Relaxed surfaces of PaSiSe (I4/mmm)

Miller indices refer to the conventional cell with roughly a = 3.9 Å, c = 17.1 Å. A slab's termination, or an adsorbate's site, needn't be the most stable one. Unless it was free, the lattice is the bulk crystal's, which may come from another functional.

A (001) slab (4 Pa, 4 Se and 4 Si atoms), relaxed in r2SCAN:
12
Lattice="3.918 0 0 0 3.918 0 0 0 30.0839" pbc="T T F"
Se 0 0 7.658
Pa 1.959 1.959 8.757
Si 1.959 0 10.867
Si 0 1.959 10.867
Pa 1.959 1.959 13
Se 0 0 13.975
Se 1.959 1.959 16.109
Pa 0 0 17.084
Si 1.959 0 19.217
Si 0 1.959 19.217
Pa 0 0 21.327
Se 1.959 1.959 22.426

A (112) slab (8 Pa, 8 Se and 8 Si atoms, net moment 6.4 μB), relaxed in r2SCAN:
24
Lattice="5.5409 0 0 0 8.8059 0 0 0 24.6741" pbc="T T F"
Se 2.77 2.926 7.765
Pa 0 2.056 8.032
Si 1.506 8.317 8.5
Si 4.035 8.317 8.5
Se 0 4.973 8.594
Pa 2.77 5.787 9
Pa 2.77 1.312 10.392
Se 0 2.126 10.795
Si 1.409 7.563 10.873
Si 4.132 7.563 10.873
Se 2.77 4.177 11.361
Pa 0 5.12 11.615
Pa 0 0.2 13.059
Se 2.77 1.142 13.313
Si 1.409 6.563 13.801
Si 4.132 6.563 13.801
Se 0 3.194 13.879
Pa 2.77 4.007 14.283
Pa 2.77 8.338 15.674
Se 0 0.346 16.08
Si 1.506 5.809 16.174
Si 4.035 5.809 16.174
Pa 0 3.264 16.642
Se 2.77 2.393 16.909

A (101) slab (12 Pa, 12 Se and 12 Si atoms, net moment 4 μB), relaxed in r2SCAN:
36
Lattice="3.918 0 0 0 17.1705 0 0 0 26.944" pbc="T T F"
Si 0 0.159 7.937
Se 1.959 3.597 8.355
Se 0 12.114 8.359
Pa 1.959 6.338 9.321
Pa 0 14.905 9.283
Si 1.959 17.091 9.466
Si 0 8.467 9.751
Pa 0 2.133 9.936
Pa 1.959 10.736 10.029
Se 1.959 13.637 10.946
Se 0 5.064 10.969
Si 1.959 8.135 11.542
Si 0 16.696 11.536
Se 1.959 2.571 12.172
Se 0 11.154 12.21
Pa 0 14.181 13.041
Pa 1.959 5.598 13.076
Si 1.959 16.283 13.416
Si 0 7.685 13.528
Pa 0 1.199 13.868
Pa 1.959 9.786 13.903
Se 1.959 12.814 14.734
Se 0 4.226 14.772
Si 1.959 7.272 15.407
Si 0 15.833 15.402
Se 1.959 1.734 15.975
Se 0 10.331 15.998
Pa 0 13.232 16.915
Pa 1.959 4.664 17.008
Si 1.959 15.501 17.193
Si 0 6.877 17.478
Pa 0 0.459 17.623
Pa 1.959 9.063 17.661
Se 0 3.2 18.589
Se 1.959 11.853 18.585
Si 1.959 6.639 19.007

A (111) slab (16 Pa, 16 Se and 16 Si atoms, net moment 8.3 μB), relaxed in r2SCAN:
48
Lattice="5.5409 0 0 -2.7705 16.9455 0 0 0 26.4327" pbc="T T F"
Se 2.829 11.545 7.936
Si 0.057 0.106 8.132
Pa 0.058 10.831 8.401
Se 0.058 13.855 8.421
Pa 2.829 14.367 8.858
Si 1.561 8.44 9.265
Si 4.097 8.44 9.266
Se 2.829 3.098 9.371
Pa 0.059 2.44 9.648
Se 0.058 5.333 9.814
Pa 2.829 6.085 10.16
Si -1.476 16.732 10.246
Si 1.592 16.731 10.246
Pa 2.829 10.475 10.879
Se 0.058 11.388 11.105
Pa 0.058 14.492 11.398
Se 2.828 13.431 11.474
Si 1.437 8.055 11.778
Si 4.222 8.055 11.778
Pa 2.829 1.587 12.017
Se 0.058 2.616 12.425
Se 2.83 4.703 12.655
Pa 0.059 5.715 12.807
Si -1.326 16.266 13.217
Si 1.443 16.266 13.217
Pa 0.059 9.871 13.626
Se 2.83 10.884 13.778
Se 0.058 12.97 14.008
Pa 2.829 14 14.416
Si 1.437 7.531 14.655
Si 4.221 7.531 14.655
Pa 0.058 1.095 15.035
Se 2.828 2.156 14.959
Se 0.058 4.199 15.328
Pa 2.829 5.111 15.553
Si -1.178 15.801 16.186
Si 1.295 15.801 16.187
Pa 2.829 9.502 16.273
Se 0.058 10.253 16.619
Pa 0.059 13.146 16.785
Se 2.829 12.489 17.061
Si 1.561 7.146 17.167
Si 4.097 7.146 17.167
Pa 2.829 1.219 17.575
Se 0.058 1.732 18.012
Pa 0.058 4.755 18.032
Si 0.057 15.48 18.3
Se 2.828 4.042 18.497

A (325) slab (20 Pa, 20 Se and 20 Si atoms, net moment 9.9 μB), relaxed in r2SCAN with the first 21 atoms held:
60
Lattice="8.8059 0 0 0.8716 14.0997 0 0 0 25.9773" pbc="T T F"
Pa 0.286 4.337 11.066
Si 6.627 2.857 11.438
Pa 4.162 1.376 11.811
Se 1.211 7.002 11.884
Se 3.236 4.155 12.027
Si 6.627 5.578 11.955
Pa 9.092 9.781 12.099
Si 6.627 8.3 12.472
Pa 4.162 6.82 12.845
Se 1.211 12.446 12.917
Si 6.627 11.022 12.989
Pa 8.22 1.125 13.133
Se 3.236 9.599 13.06
Si 6.627 13.744 13.505
Pa 4.162 12.263 13.878
Si 5.755 2.366 14.022
Se 0.34 3.79 13.951
Se 2.365 0.943 14.093
Pa 8.22 6.569 14.166
Si 5.755 5.088 14.539
Pa 3.29 3.607 14.912
Se 2.987 13.38 7.623
Pa 1.176 1.958 8.23
Si 7.371 0.662 8.588
Se 1.981 4.763 8.551
Se 4.064 1.986 8.847
Pa 5.694 13.352 8.819
Si 7.368 3.108 9.046
Pa 1.155 7.467 9.205
Si 7.362 6.147 9.575
Se 2.027 10.191 9.624
Pa 4.983 4.587 9.777
Se 4.058 7.358 9.848
Pa 1.233 12.946 9.996
Si 7.379 8.642 10.065
Si 7.415 11.59 10.451
Pa 4.973 10.014 10.769
Si 6.645 0.116 10.888
Se 1.24 1.527 10.947
Se 4.066 12.801 11.035
Se 9.17 9.247 14.929
Se 2.347 6.421 15.047
Si 5.743 7.834 15.079
Pa 8.274 12.035 15.201
Si 5.805 10.519 15.703
Si 5.868 13.363 15.916
Pa 3.21 9.13 16.019
Se 8.311 0.587 16.123
Pa 7.42 3.352 16.204
Se 2.349 11.872 16.301
Si 5.016 1.874 16.438
Pa 2.413 0.462 16.775
Si 5.012 4.647 16.984
Se 8.322 5.916 17.146
Pa 7.593 8.656 17.186
Se 1.59 3.154 17.428
Si 5.029 7.359 17.409
Pa 2.405 5.948 17.756
Si 5.14 9.749 17.988
Se 1.463 8.606 18.365

A (111) slab (16 Pa, 16 Se and 16 Si atoms, net moment 6.2 μB), relaxed in r2SCAN with the first 19 atoms held:
48
Lattice="5.5409 0 0 -2.7705 16.9455 0 0 0 26.0833" pbc="T T F"
Se 0 11.317 10.992
Se 2.77 13.422 11.341
Pa 0 14.384 11.5
Si 1.385 8.02 11.85
Si 4.156 8.02 11.85
Pa 2.77 1.656 12.199
Se 0 2.618 12.359
Se 2.77 4.723 12.707
Pa 0 5.685 12.867
Si -1.385 16.266 13.216
Si 1.385 16.266 13.216
Pa 0 9.902 13.566
Se 2.77 10.864 13.725
Se 0 12.969 14.074
Pa 2.77 13.931 14.233
Si 1.385 7.567 14.583
Si 4.156 7.567 14.583
Pa 0 1.203 14.932
Se 2.77 2.165 15.092
Si 1.229 0.155 8.012
Si 4.312 0.155 8.012
Se 2.77 11.62 7.99
Pa 0 10.826 8.3
Se 0 13.803 8.507
Pa 2.77 14.665 8.799
Si -1.28 8.39 9.331
Si 1.28 8.39 9.331
Pa 0 2.219 9.544
Se 2.77 3.117 9.536
Se 0 5.201 9.874
Pa 2.77 6.084 10.171
Si -1.427 16.713 10.45
Si 1.427 16.713 10.45
Pa 2.77 10.404 10.81
Se 0 4.208 15.356
Pa 2.77 5.168 15.613
Si -1.246 15.833 15.873
Si 1.246 15.833 15.873
Pa 2.77 9.499 16.263
Se 0 10.417 16.567
Pa 0 13.37 16.784
Se 2.77 12.588 17.038
Si 1.295 7.186 17.109
Si 4.246 7.186 17.109
Pa 2.77 0.926 17.525
Se 0 1.626 17.995
Pa 0 4.72 18.05
Se 2.77 3.891 18.413

A (314) slab (18 Pa, 18 Se and 18 Si atoms, net moment 7.6 μB), relaxed in r2SCAN:
54
Lattice="8.8059 0 0 1.7433 12.2666 0 0 0 26.7974" pbc="T T F"
Se 3.874 10.724 7.619
Pa 6.607 10.378 8.746
Si 8.124 5.894 8.818
Se 3.044 7.073 8.807
Pa 1.216 0.885 8.88
Si 9.134 11.824 8.866
Se 4.088 0.723 9.52
Si 8.274 8.173 9.836
Pa 2.115 9.671 9.759
Si 7.397 1.82 9.937
Pa 5.718 6.785 9.899
Se 2.112 3.453 9.99
Se 4.94 9.375 10.796
Si 7.462 4.661 10.898
Pa 1.229 6.081 10.878
Si 8.402 10.762 10.984
Pa 5.005 3.026 11.063
Se 2.981 12.04 11.398
Se 4.097 5.673 11.985
Si 7.511 7.101 12.133
Si 6.665 0.93 12.168
Pa 9.126 2.496 12.167
Pa 5.919 11.693 12.231
Se 2.08 8.458 12.442
Se 3.237 2.023 13.177
Si 6.627 3.438 13.399
Pa 5.033 8.075 13.387
Si 7.498 9.572 13.399
Pa 9.963 11.068 13.411
Se 1.21 4.854 13.621
Se 4.111 10.685 14.356
Pa 4.128 4.381 14.63
Si 6.588 5.946 14.629
Pa 9.078 7.45 14.567
Si 7.486 12.042 14.664
Se 0.351 1.204 14.812
Se 3.21 7.103 15.399
Pa 8.249 3.85 15.735
Si 6.595 8.382 15.814
Pa 3.219 0.796 15.92
Si 5.792 2.215 15.899
Se 10.056 9.768 16.002
Se 2.335 3.423 16.808
Pa 7.536 0.091 16.899
Si 5.856 5.056 16.86
Pa 4.076 9.472 17.038
Si 6.723 10.97 16.961
Se 9.166 6.153 17.278
Pa 3.232 5.992 17.917
Si 5.863 7.319 17.932
Si 5.13 0.982 17.979
Se 3.147 12.07 17.991
Pa 8.39 8.765 18.051
Se 2.317 8.419 19.179
